Relaxed structures: P63/mmc Hf(10-10) on P21/c Ba2TiO4(010)

4 cells of Hf(10-10) on 1 of Ba2TiO4(010), with [1-213] along [100]; the film is strained by +2.8% and −2.8% in the plane and +0.4% along its normal. The learned potential PET-MAD placed the film on the substrate, for up to three pairs of terminations. DFT then relaxed up to 6 Å on each side of the interface, with the rest of the substrate held and the rest of the film rigid, and the same atoms of each slab alone.

The interface (20 Ba, 40 Hf, 40 O and 10 Ti atoms), relaxed in r2SCAN+rVV10:
110
Lattice="6.0955 0 0 -0.6258 10.4784 0 0 0 48" pbc="T T F"
O 0.385 10.224 7.384
Ba 1.242 2.204 7.458
O 2.533 4.056 8.636
Ba 1.255 6.391 8.574
O 4.889 5.83 8.787
O 5.377 2.823 8.879
Ti 0.965 9.762 8.997
O 2.451 8.732 9.227
Ti 4.248 4.24 9.302
O 2.009 0.936 9.696
Ba 4.633 0.496 9.926
O -0.347 9.038 10.037
O 1.385 5.982 11.023
Ba 4.061 7.257 10.983
Ba 1.417 3.168 11.116
O 4.082 4.382 11.097
Ba 0.886 9.657 12.343
O 5.98 1.44 12.434
O 3.537 9.712 12.481
Ti 1.098 6.106 12.791
O 3.047 1.958 12.899
O -0.314 7.197 13.136
Ti 4.459 0.866 13.243
O 0.792 4.468 13.548
O 2.63 6.692 13.589
Ba 4.205 4.447 13.725
O 0.733 9.768 14.847
Ba 1.254 2.08 14.927
Ba 4.216 8.399 14.934
O 4.737 0.71 15.014
Ba 1.265 6.032 16.136
O 2.839 3.786 16.272
O 4.678 6.011 16.313
Ti 1.011 9.612 16.618
O 5.784 3.281 16.725
O 2.423 8.521 16.962
Ti 4.372 4.373 17.07
O 1.943 0.772 17.375
O -0.521 9.025 17.416
Ba 4.626 0.793 17.552
O 1.376 5.949 18.674
Ba 1.481 3.159 18.754
O 4.094 4.529 18.841
Ba 3.989 7.319 18.761
Ba 0.844 9.686 19.963
O 5.991 1.453 20.099
O 3.527 9.707 20.14
Ti 1.098 6.106 20.445
O 3.047 1.958 20.552
O -0.186 7.377 20.775
Ti 4.482 0.862 20.896
O 2.684 6.604 21.15
O 0.763 4.484 21.235
Ba 4.191 4.371 21.391
O 5.034 0.668 22.579
Ba 1.227 2.001 22.623
Ba 3.984 8.346 22.603
O 1.758 10.331 23.467
O 4.692 5.838 23.811
O 3.03 3.482 23.926
Ba 1.274 5.469 23.885
O 5.835 3.279 24.435
O 2.072 7.74 24.44
O 5.403 9.178 24.713
Ti 4.414 4.316 24.756
Ti 1.129 9.255 24.753
Ba 4.377 0.962 25.136
Ba 4.131 7.59 26.208
O 1.872 9.906 26.325
O 4.217 4.925 26.488
Hf 1.387 9.788 28.293
Hf 4.465 4.496 28.424
Hf 0.071 1.837 28.717
Hf 2.597 7.067 28.921
Hf 3.17 1.884 29.559
Hf 1.44 4.472 29.639
Hf -0.271 7.175 29.623
Hf 4.214 9.711 29.633
Hf 0.969 0.547 31.3
Hf 5.343 3.194 31.31
Hf 3.672 5.78 31.354
Hf 1.945 8.46 31.377
Hf 4.015 0.584 32.308
Hf 2.295 3.177 32.314
Hf 0.649 5.819 32.303
Hf 5.019 8.429 32.334
Hf 0.094 1.877 34.113
Hf 4.509 4.497 34.113
Hf 2.829 7.116 34.113
Hf 1.149 9.736 34.113
Hf 3.141 1.88 35.077
Hf 1.461 4.5 35.077
Hf -0.219 7.119 35.077
Hf 4.196 9.739 35.077
Hf 0.927 0.567 36.874
Hf 5.342 3.186 36.874
Hf 3.662 5.806 36.874
Hf 1.981 8.426 36.874
Hf 3.98 0.57 37.859
Hf 2.3 3.189 37.859
Hf 0.62 5.809 37.859
Hf 5.035 8.429 37.859
Hf 0.088 1.873 39.608
Hf 4.504 4.493 39.608
Hf 2.823 7.113 39.608
Hf 1.143 9.732 39.608
Hf 3.134 1.873 40.519
Hf 1.453 4.492 40.519
Hf -0.227 7.112 40.519
Hf 4.188 9.732 40.519

The slab of P21/c Ba2TiO4(010) alone (20 Ba, 40 O and 10 Ti atoms), relaxed in r2SCAN+rVV10:
70
Lattice="6.0955 0 0 -0.6258 10.4784 0 0 0 32" pbc="T T F"
Ba 1.242 2.204 6.63
O 0.385 10.224 6.555
Ba 1.255 6.391 7.745
O 2.533 4.056 7.808
O 4.889 5.83 7.959
O 5.377 2.823 8.05
Ti 0.965 9.762 8.168
O 2.451 8.732 8.399
Ti 4.248 4.24 8.474
O 2.009 0.936 8.868
Ba 4.633 0.496 9.097
O -0.347 9.038 9.209
O 1.385 5.982 10.194
Ba 4.061 7.257 10.155
Ba 1.417 3.168 10.288
O 4.082 4.382 10.268
Ba 0.886 9.657 11.515
O 5.98 1.44 11.605
O 3.537 9.712 11.652
Ti 1.098 6.106 11.963
O 3.047 1.958 12.07
O -0.314 7.197 12.307
Ti 4.459 0.866 12.415
O 0.792 4.468 12.72
O 2.63 6.692 12.761
Ba 4.205 4.447 12.897
O 0.733 9.768 14.019
Ba 1.254 2.08 14.099
Ba 4.216 8.399 14.105
O 4.737 0.71 14.185
Ba 1.265 6.032 15.307
O 2.839 3.786 15.443
O 4.678 6.011 15.485
Ti 1.011 9.612 15.789
O 5.784 3.281 15.897
O 2.423 8.521 16.134
Ti 4.372 4.373 16.241
O 1.943 0.772 16.546
O -0.521 9.025 16.588
Ba 4.626 0.793 16.724
O 1.376 5.949 17.846
Ba 1.481 3.159 17.925
Ba 3.989 7.319 17.932
O 4.094 4.529 18.012
Ba 0.844 9.686 19.134
O 5.991 1.453 19.27
O 3.527 9.707 19.311
Ti 1.098 6.106 19.616
O 3.047 1.958 19.724
O -0.318 7.2 19.938
Ti 4.464 0.878 20.055
O 0.806 4.473 20.391
O 2.622 6.682 20.416
Ba 4.244 4.434 20.514
Ba 4.148 8.414 21.736
O 4.761 0.758 21.823
O 0.742 9.624 21.757
Ba 1.334 2.001 21.856
O 3.029 3.779 22.816
Ba 1.281 5.714 22.93
O 4.742 6.156 23.145
Ti 0.906 9.473 23.548
O 5.823 3.49 23.659
Ti 4.331 4.515 23.864
O 2.045 8.059 23.961
O 2.16 0.589 24.068
O 5.279 9.283 24.203
Ba 4.628 1.153 24.259
Ba 3.99 7.449 25.395
O 3.731 4.999 25.468

The strained slab of P63/mmc Hf(10-10) alone (40 Hf atoms), relaxed in r2SCAN+rVV10:
40
Lattice="6.0955 0 0 -0.6258 10.4784 0 0 0 25.6" pbc="T T F"
Hf 0.186 1.924 6.912
Hf 4.592 4.547 6.913
Hf 2.919 7.163 6.913
Hf 1.231 9.786 6.913
Hf 3.229 1.926 7.806
Hf 1.547 4.545 7.806
Hf -0.132 7.165 7.806
Hf 4.282 9.785 7.806
Hf 1.022 0.616 9.534
Hf 5.437 3.236 9.532
Hf 3.757 5.855 9.534
Hf 2.076 8.475 9.532
Hf 4.069 0.617 10.525
Hf 2.388 3.236 10.525
Hf 0.708 5.856 10.525
Hf 5.123 8.476 10.524
Hf 0.184 1.926 12.323
Hf 4.599 4.545 12.323
Hf 2.919 7.165 12.323
Hf 1.239 9.784 12.323
Hf 3.231 1.929 13.287
Hf 1.551 4.548 13.287
Hf -0.129 7.168 13.287
Hf 4.286 9.788 13.287
Hf 1.017 0.615 15.083
Hf 5.432 3.235 15.083
Hf 3.751 5.855 15.083
Hf 2.071 8.474 15.083
Hf 4.07 0.619 16.069
Hf 2.39 3.238 16.069
Hf 0.709 5.858 16.069
Hf 5.125 8.477 16.069
Hf 0.178 1.922 17.818
Hf 4.593 4.542 17.818
Hf 2.913 7.161 17.818
Hf 1.233 9.781 17.818
Hf 3.223 1.921 18.729
Hf 1.543 4.541 18.729
Hf -0.137 7.161 18.729
Hf 4.278 9.78 18.729
